Relaxed point defects in BiBO3 (P21/c)

Each is one defect in a periodic cell, named by the atoms that it adds and removes. Nearby atoms may have rearranged, and its site needn't be the most stable one. Unless it was free, the lattice is the bulk crystal's, which may come from another functional.

One O vacancy (B16Bi16O47), relaxed in r2SCAN:
79
Lattice="0 -10.1034 0 3.8711 5.0517 7.8564 -9.36 -15.1551 7.8542" pbc="T T T"
O 0.602 -4.876 2.787
Bi -2.614 -11.335 2.904
Bi -2.686 -6.406 2.909
B 0.783 -6.22 2.993
O -0.234 -6.903 3.628
B 1.291 -2.241 3.726
O -0.06 -2.148 3.792
O -2.573 -8.282 4.038
O -2.589 -13.158 4.289
Bi 0.027 -8.911 4.495
B -3.609 -8.863 4.721
O 1.831 -3.084 4.76
B -3.653 -13.859 4.852
O -3.559 -10.231 4.916
Bi -0.544 -3.926 4.949
O -3.473 -15.205 5.042
O -4.656 -8.116 5.217
O 1.954 1.926 5.176
O -4.75 -13.178 5.293
O 0.632 -0.675 6.409
O -7.493 -12.568 6.475
O -6.065 -10.625 6.487
O 0.551 -5.61 6.525
O -6.121 -15.693 6.594
O -7.259 -17.796 6.743
O -0.658 -2.686 6.736
B -7.219 -21.402 6.841
Bi -4.052 -11.277 6.84
Bi -4.062 -16.35 6.892
B -0.483 -11.406 6.886
Bi 2.578 -6.262 6.865
Bi 2.7 -1.167 6.897
O -0.506 -7.706 6.973
B -0.508 -6.354 7.035
B -7.184 -16.439 7.058
O -8.216 -20.699 7.511
O -1.511 -10.73 7.503
O -1.599 -5.644 7.527
O -8.212 -15.925 7.794
O 2.713 0.67 8.028
O -3.966 -9.447 8.08
O 2.64 -4.445 8.108
O -3.986 -14.547 8.179
Bi -1.429 -8.884 8.704
B -5.004 -8.802 8.705
B 1.615 -3.782 8.729
B 1.677 1.302 8.695
Bi -8.125 -18.923 8.753
B -5.035 -13.883 8.78
Bi -1.544 -3.842 8.811
O -4.915 -17.532 8.877
O -4.948 -12.507 8.884
O 1.846 -7.455 8.94
O 1.75 -2.419 8.92
Bi -8.232 -14.066 9.129
O -6.09 -19.597 9.191
O 0.606 -9.514 9.155
O 0.527 -4.474 9.22
O -6.07 -14.582 9.35
O -7.467 -22.057 10.402
O -0.842 -12.084 10.373
O -0.712 -6.962 10.382
O -7.319 -16.911 10.584
Bi -5.405 -11.414 10.742
O -1.922 -9.978 10.732
O -2.035 -4.971 10.653
Bi -5.218 -16.392 10.764
B -1.853 -6.328 10.829
B -1.894 -11.33 10.872
O -2.878 -7.053 11.367
O -2.953 -11.983 11.469
O -5.252 -18.327 11.896
O -5.265 -13.247 11.987
B -6.305 -18.948 12.471
B -6.289 -13.909 12.619
Bi -2.852 -13.79 12.715
Bi -2.922 -8.804 12.717
O -6.227 -20.232 12.892
O -6.129 -15.262 12.862
